Relaxed point defects in Y5MgAl3 (P63/mcm)

Each is one defect in a periodic cell, named by the atoms that it adds and removes. Nearby atoms may have rearranged, and its site needn't be the most stable one. Unless it was free, the lattice is the bulk crystal's, which may come from another functional.

One Y vacancy (Al18Mg6Y29), relaxed in r2SCAN:
53
Lattice="9.0592 0 -6.5252 -4.5296 7.8455 -6.5252 4.5296 7.8455 6.5252" pbc="T T T"
Y 5.737 5.659 -8.277
Al -1.313 7.845 -8.299
Y 1.91 7.845 -8.252
Y 5.737 10.032 -8.277
Al 7.31 2.936 -8.162
Al 7.31 12.755 -8.162
Al 2.813 4.996 -8.098
Al 2.813 10.695 -8.098
Al 7.79 7.845 -7.936
Y 4.557 2.683 -6.521
Y 8.916 5.165 -6.493
Y -0.166 5.479 -6.495
Y -0.166 10.212 -6.495
Y 8.916 10.526 -6.493
Y 4.557 13.008 -6.521
Mg -3.981 7.845 -6.44
Mg 4.512 7.845 -6.334
Al 6.108 4.998 -4.861
Y 3.043 5.449 -4.861
Y 3.043 10.242 -4.861
Al 6.108 10.693 -4.861
Y 7.683 2.218 -4.818
Al 1.137 7.845 -4.831
Y 7.281 7.845 -4.787
Y 7.683 13.473 -4.818
Mg -1.955 7.845 -4.269
Y 4.492 2.599 -3.245
Y 9.017 5.201 -3.213
Y -0.099 5.319 -3.239
Mg 4.439 7.845 -3.184
Y -0.099 10.372 -3.239
Y 9.017 10.49 -3.213
Y 4.492 13.092 -3.245
Y 1.29 2.457 -1.753
Y 1.29 13.234 -1.753
Al 2.862 5.057 -1.622
Al 7.79 7.845 -1.612
Al 2.862 10.634 -1.622
Y 5.851 5.468 -1.548
Y 1.721 7.845 -1.493
Y 10.944 7.845 -1.482
Y 5.851 10.223 -1.548
Mg 4.416 7.845 0.052
Y 7.212 7.845 1.523
Al 1.606 2.694 1.568
Al 6.075 5.044 1.622
Y 3.083 5.354 1.602
Y 3.083 10.337 1.602
Al 6.075 10.647 1.622
Al 1.606 12.997 1.568
Al 1.308 7.845 1.719
Al 10.197 7.845 1.655
Mg 4.471 7.845 3.199

One Mg vacancy (Al18Mg5Y30), relaxed in r2SCAN:
53
Lattice="9.0592 0 -6.5252 -4.5296 7.8455 -6.5252 4.5296 7.8455 6.5252" pbc="T T T"
Mg 4.53 7.845 -9.725
Al 7.418 2.843 -8.188
Al 2.912 5.044 -8.2
Y 5.906 5.462 -8.177
Al -1.247 7.845 -8.188
Y 1.777 7.845 -8.177
Al 7.765 7.845 -8.2
Y 5.906 10.229 -8.177
Al 2.912 10.647 -8.2
Al 7.418 12.848 -8.188
Y 4.557 2.599 -6.525
Y -0.028 5.246 -6.525
Mg 4.53 7.845 -6.525
Y 7.742 2.281 -4.986
Y -1.895 7.845 -4.986
Y 7.742 13.409 -4.986
Al 6.171 5.002 -4.895
Y 3.149 5.454 -4.922
Al 1.246 7.845 -4.895
Y 7.291 7.845 -4.922
Y 3.149 10.237 -4.922
Al 6.171 10.689 -4.895
Y 4.53 2.645 -3.263
Y 0.026 5.245 -3.263
Y 9.033 5.245 -3.263
Mg 4.53 7.845 -3.263
Y 0.026 10.446 -3.263
Y 9.033 10.446 -3.263
Y 4.53 13.046 -3.263
Al 2.888 5.002 -1.63
Y 5.911 5.454 -1.603
Y 1.768 7.845 -1.603
Al 7.813 7.845 -1.63
Y 5.911 10.237 -1.603
Al 2.888 10.689 -1.63
Y 1.317 2.281 -1.539
Y 10.954 7.845 -1.539
Y 1.317 13.409 -1.539
Y 4.502 2.599 0
Y 0 5.198 0
Y 9.087 5.246 0
Mg 4.53 7.845 0
Y 0 10.492 0
Al 1.641 2.843 1.663
Al 6.147 5.044 1.675
Y 3.153 5.462 1.652
Al 1.294 7.845 1.675
Y 7.282 7.845 1.652
Al 10.306 7.845 1.663
Y 3.153 10.229 1.652
Al 6.147 10.647 1.675
Al 1.641 12.848 1.663
Mg 4.53 7.845 3.199

One Al vacancy (Al17Mg6Y30), relaxed in r2SCAN:
53
Lattice="9.0592 0 -6.5252 -4.5296 7.8455 -6.5252 4.5296 7.8455 6.5252" pbc="T T T"
Mg 4.801 7.845 -9.886
Y 1.865 7.845 -8.277
Al 2.909 5.022 -8.153
Y 5.915 5.417 -8.163
Al -1.232 7.845 -8.16
Al 7.745 7.845 -8.191
Y 5.915 10.274 -8.163
Al 2.909 10.669 -8.153
Al 7.444 2.777 -8.135
Al 7.444 12.914 -8.135
Mg 4.677 7.845 -6.577
Y 4.481 2.658 -6.506
Mg -4.376 7.845 -6.461
Y 4.481 13.033 -6.506
Y 7.635 2.391 -4.877
Al 6.051 5.093 -4.904
Y 2.967 5.669 -4.923
Y -1.33 7.845 -4.93
Y 7.38 7.845 -4.917
Y 2.967 10.022 -4.923
Al 6.051 10.598 -4.904
Y 7.635 13.3 -4.877
Y 4.501 2.677 -3.296
Y 9.073 5.221 -3.253
Mg 4.664 7.845 -3.276
Y 9.073 10.47 -3.253
Y 4.501 13.013 -3.296
Y -0.069 5.087 -3.225
Y -0.069 10.604 -3.225
Al 2.888 5.055 -1.674
Y 1.74 7.845 -1.678
Al 2.888 10.636 -1.674
Y 1.396 2.368 -1.648
Y 5.912 5.462 -1.632
Al 7.749 7.845 -1.638
Y 10.803 7.845 -1.555
Y 5.912 10.229 -1.632
Y 1.396 13.323 -1.648
Y 4.48 2.749 -0.08
Y 4.48 12.942 -0.08
Y 0.014 5.192 -0.01
Mg 4.473 7.845 -0.004
Y 0.014 10.499 -0.01
Al 1.622 2.703 1.627
Al 6.163 4.999 1.613
Y 3.133 5.425 1.62
Al 1.343 7.845 1.613
Y 7.244 7.845 1.641
Al 10.299 7.845 1.644
Y 3.133 10.266 1.62
Al 6.163 10.692 1.613
Al 1.622 12.988 1.627
Mg 4.442 7.845 3.279
